Relaxed surfaces of Hf2Mn3Ge (P63/mmc)

Miller indices refer to the conventional cell with roughly a = 5.0 Å, c = 8.2 Å. A slab's termination, or an adsorbate's site, needn't be the most stable one. Unless it was free, the lattice is the bulk crystal's, which may come from another functional.

A (0001) slab (8 Ge, 16 Hf and 24 Mn atoms, net moment 5.5 μB), relaxed in r2SCAN:
48
Lattice="5.2328 0 0 0 9.0262 0 0 0 31.347" pbc="T T F"
Ge 2.616 4.577 7.512
Hf 0 5.556 8.091
Hf 2.616 1.94 8.158
Mn 0 1.518 9.406
Mn 1.341 8.286 9.432
Mn 3.892 8.286 9.432
Mn 1.275 3.7 9.621
Mn 3.958 3.7 9.621
Mn 2.616 6.023 9.576
Hf 2.616 1.52 11.121
Hf 0 6.054 11.079
Ge 0 0.03 11.577
Ge 2.616 4.5 11.602
Hf 0 2.987 12.083
Hf 2.616 7.488 12.075
Mn 1.356 0.803 13.628
Mn 3.877 0.803 13.628
Mn 2.616 3.002 13.639
Mn 1.261 5.324 13.626
Mn 3.972 5.324 13.626
Mn 0 7.521 13.624
Hf 0 2.983 15.213
Hf 2.616 7.493 15.206
Ge 2.616 4.518 15.674
Ge 0 9.021 15.673
Hf 2.616 1.53 16.134
Hf 0 6.046 16.141
Mn 0 1.511 17.708
Mn 1.26 3.71 17.719
Mn 3.972 3.71 17.719
Mn 2.616 6.018 17.723
Mn 1.356 8.216 17.721
Mn 3.877 8.216 17.721
Hf 2.616 1.526 19.264
Hf 0 6.051 19.272
Ge 0 0.013 19.745
Ge 2.616 4.484 19.77
Hf 0 2.993 20.226
Hf 2.616 7.485 20.268
Mn 1.342 0.813 21.725
Mn 3.891 0.813 21.725
Mn 0 7.516 21.771
Mn 2.616 2.995 21.941
Mn 1.276 5.254 21.915
Mn 3.957 5.254 21.915
Hf 0 2.573 23.189
Hf 2.616 7.983 23.256
Ge 0 8.962 23.835

A (0001) slab (8 Ge, 16 Hf and 24 Mn atoms), relaxed in r2SCAN with the first 20 atoms held:
48
Lattice="5.2328 0 0 0 9.0262 0 0 0 30.8854" pbc="T T F"
Hf 0 2.981 12.048
Hf 2.616 7.494 12.048
Mn 1.353 0.81 13.63
Mn 3.88 0.81 13.63
Mn 2.616 3.005 13.63
Mn 1.263 5.323 13.63
Mn 3.969 5.323 13.63
Mn 0 7.518 13.63
Hf 0 2.981 15.212
Hf 2.616 7.494 15.212
Ge 0 0 15.673
Ge 2.616 4.513 15.673
Hf 2.616 1.532 16.135
Hf 0 6.045 16.135
Mn 0 1.508 17.717
Mn 1.263 3.703 17.717
Mn 3.969 3.703 17.717
Mn 2.616 6.021 17.717
Mn 1.353 8.217 17.717
Mn 3.88 8.217 17.717
Ge 2.616 4.51 7.45
Ge 0 9.023 7.45
Hf 2.616 1.53 7.979
Hf 0 6.043 7.979
Mn 0 1.513 9.531
Mn 1.27 3.748 9.497
Mn 3.963 3.748 9.497
Mn 2.616 6.026 9.531
Mn 1.346 8.261 9.497
Mn 3.887 8.261 9.497
Hf 2.616 1.541 11.055
Hf 0 6.054 11.055
Ge 2.616 4.505 11.586
Ge 0 9.018 11.586
Hf 2.616 1.511 19.248
Hf 0 6.024 19.248
Ge 2.616 4.487 19.755
Ge 0 9 19.755
Hf 0 2.99 20.209
Hf 2.616 7.503 20.209
Mn 1.328 0.739 21.819
Mn 3.905 0.739 21.819
Mn 1.288 5.252 21.819
Mn 3.944 5.252 21.819
Mn 2.616 3.018 21.947
Mn 0 7.531 21.947
Hf 0 2.781 23.088
Hf 2.616 7.294 23.088

A (10-12) slab (8 Ge, 16 Hf and 24 Mn atoms, net moment 0.2 μB), relaxed in r2SCAN:
48
Lattice="5.2328 0 0 0 12.1769 0 0 0 26.8292" pbc="T T F"
Hf 2.616 6.3 7.804
Mn 1.3 3.45 8.014
Mn 3.932 3.45 8.014
Hf 0 0.963 8.347
Mn 2.616 9.123 8.372
Ge 0 5.505 8.744
Ge 2.616 11.587 8.726
Mn 2.616 1.816 9.355
Hf 0 10.103 9.611
Mn 1.354 7.391 9.866
Mn 3.879 7.391 9.866
Hf 2.616 4.634 10.309
Hf 0 2.931 10.595
Mn 1.265 0.159 10.884
Mn 3.968 0.159 10.884
Hf 2.616 9.666 11.225
Mn 0 5.712 11.374
Ge 2.616 2.134 11.9
Ge 0 8.226 11.899
Mn 0 10.716 12.383
Hf 2.616 6.786 12.586
Mn 1.264 4.102 12.892
Mn 3.969 4.102 12.892
Hf 0 1.317 13.304
Hf 2.616 11.797 13.526
Mn 1.353 9.012 13.937
Mn 3.88 9.012 13.937
Hf 0 6.327 14.243
Mn 2.616 2.397 14.446
Ge 2.616 4.888 14.93
Ge 0 10.979 14.929
Mn 2.616 7.401 15.456
Hf 0 3.448 15.605
Mn 1.352 0.777 15.945
Mn 3.881 0.777 15.945
Hf 2.616 10.183 16.234
Hf 0 8.48 16.52
Mn 1.263 5.722 16.963
Mn 3.97 5.722 16.963
Hf 2.616 3.011 17.218
Mn 0 11.298 17.474
Ge 0 1.526 18.104
Ge 2.616 7.608 18.085
Mn 0 3.99 18.457
Hf 2.616 12.151 18.482
Mn 1.316 9.664 18.816
Mn 3.917 9.664 18.816
Hf 0 6.813 19.026

A (11-22) slab (12 Ge, 24 Hf and 36 Mn atoms, net moment 1.9 μB), relaxed in r2SCAN with the first 24 atoms held:
72
Lattice="9.0262 0 0 0 9.7051 0 0 0 27.3681" pbc="T T F"
Hf 1.532 4.001 11.907
Hf 2.981 8.853 11.907
Mn 5.323 1.161 12.118
Mn 8.217 6.014 12.118
Mn 0.81 1.21 12.194
Ge 4.513 3.612 12.156
Mn 3.703 6.062 12.194
Ge 0 8.464 12.156
Hf 7.494 3.223 12.405
Hf 6.045 8.076 12.405
Mn 3.005 1.891 13.258
Mn 1.508 6.743 13.258
Hf 7.494 0.559 14.111
Hf 6.045 5.411 14.111
Mn 0.81 2.572 14.322
Mn 3.703 7.425 14.322
Ge 4.513 0.17 14.359
Mn 5.323 2.62 14.397
Ge 0 5.023 14.359
Mn 8.217 7.473 14.397
Hf 2.981 4.634 14.608
Hf 1.532 9.486 14.608
Mn 7.518 3.302 15.461
Mn 6.021 8.154 15.461
Mn 8.195 3.155 7.614
Mn 5.344 8.007 7.614
Hf 1.55 1.149 7.65
Mn 3.849 3.228 7.71
Hf 2.963 6.002 7.65
Mn 0.664 8.081 7.71
Ge 4.548 0.832 7.766
Ge 8.991 5.684 7.766
Hf 7.419 0.467 8.136
Hf 6.12 5.319 8.136
Mn 1.5 3.912 8.827
Mn 3.013 8.764 8.827
Hf 6.04 2.612 9.714
Hf 7.499 7.465 9.714
Mn 3.738 4.622 9.876
Mn 0.775 9.474 9.876
Ge 9.02 2.204 9.954
Mn 8.217 4.666 9.976
Ge 4.519 7.056 9.954
Mn 5.322 9.518 9.976
Hf 2.989 1.798 10.207
Hf 1.524 6.65 10.207
Mn 7.52 0.478 11.056
Mn 6.02 5.33 11.056
Hf 2.988 1.983 16.309
Hf 1.525 6.836 16.309
Mn 5.313 3.979 16.522
Mn 8.226 8.831 16.522
Ge 9.005 1.598 16.59
Mn 0.78 4.022 16.621
Ge 4.534 6.451 16.59
Mn 3.733 8.874 16.621
Hf 6.052 1.186 16.806
Hf 7.487 6.039 16.806
Mn 3.022 4.712 17.638
Mn 1.491 9.564 17.638
Hf 7.419 3.395 18.471
Hf 6.121 8.248 18.471
Ge 4.48 2.97 18.732
Ge 0.033 7.823 18.732
Mn 3.742 0.546 18.789
Mn 0.771 5.399 18.789
Mn 8.248 0.597 18.866
Hf 1.526 2.66 18.863
Mn 5.292 5.45 18.866
Hf 2.988 7.512 18.863
Mn 5.963 1.212 19.853
Mn 7.577 6.064 19.853

A (10-11) slab (12 Ge, 24 Hf and 36 Mn atoms, net moment 2 μB), relaxed in r2SCAN with the first 28 atoms held:
72
Lattice="9.7051 0 0 2.8215 10.0446 0 0 0 26.9401" pbc="T T F"
Mn 7.923 0.444 11.52
Hf 2.42 4.691 11.46
Mn 9.334 5.466 11.52
Hf 3.831 9.714 11.46
Ge 5.473 1.155 11.909
Ge 6.884 6.177 11.909
Mn 3.022 1.866 12.298
Mn 4.433 6.888 12.298
Hf 9.937 2.641 12.358
Hf 11.347 7.664 12.358
Hf 5.084 3.943 12.993
Hf 6.495 8.965 12.993
Mn 7.194 2.027 13.56
Mn 7.875 4.467 13.568
Mn 8.605 7.049 13.56
Mn 9.286 9.489 13.568
Ge 8.915 0.188 13.889
Ge 10.325 5.211 13.889
Mn 1.66 0.933 14.21
Mn 2.341 3.372 14.218
Mn 3.071 5.955 14.21
Mn 3.752 8.395 14.218
Hf 4.451 1.456 14.785
Hf 5.862 6.478 14.785
Hf 9.303 2.758 15.42
Hf 10.714 7.78 15.42
Mn 6.513 3.533 15.48
Mn 7.923 8.555 15.48
Mn 2.423 7.454 7.482
Hf 5.203 6.691 7.75
Ge 9.566 8.109 8.025
Ge 8.108 3.061 8.073
Mn 5.854 3.965 8.255
Mn 7.193 8.685 8.257
Hf 3.07 4.645 8.523
Hf 4.515 9.54 8.517
Hf 7.946 5.913 9.045
Hf 6.597 0.879 9.052
Mn 9.303 1.468 9.638
Mn 9.977 3.92 9.579
Mn 10.7 6.476 9.648
Mn 11.405 8.966 9.58
Ge 2.052 2.139 9.875
Ge 3.45 7.163 9.975
Mn 3.752 0.277 10.234
Mn 4.48 2.838 10.22
Mn 5.134 5.308 10.278
Mn 5.876 7.887 10.263
Hf 7.247 3.393 10.848
Hf 8.68 8.434 10.821
Ge 4.056 4.223 15.856
Ge 5.461 9.234 15.853
Mn 1.627 4.919 16.24
Hf 8.527 5.713 16.262
Mn 2.998 9.945 16.297
Hf 7.09 0.697 16.452
Hf 2.262 1.977 16.873
Hf 3.673 7.008 16.906
Mn 4.373 0.061 17.504
Mn 5.798 5.086 17.496
Mn 5.039 2.545 17.601
Mn 6.477 7.558 17.587
Ge 7.536 3.264 17.847
Ge 8.934 8.269 17.884
Mn 9.417 1.504 18.241
Mn 9.943 3.967 18.165
Mn 10.674 6.441 18.167
Mn 11.48 8.831 18.235
Hf 2.926 4.49 18.55
Hf 4.55 9.54 18.554
Hf 7.842 5.837 19.119
Mn 4.828 6.626 19.41
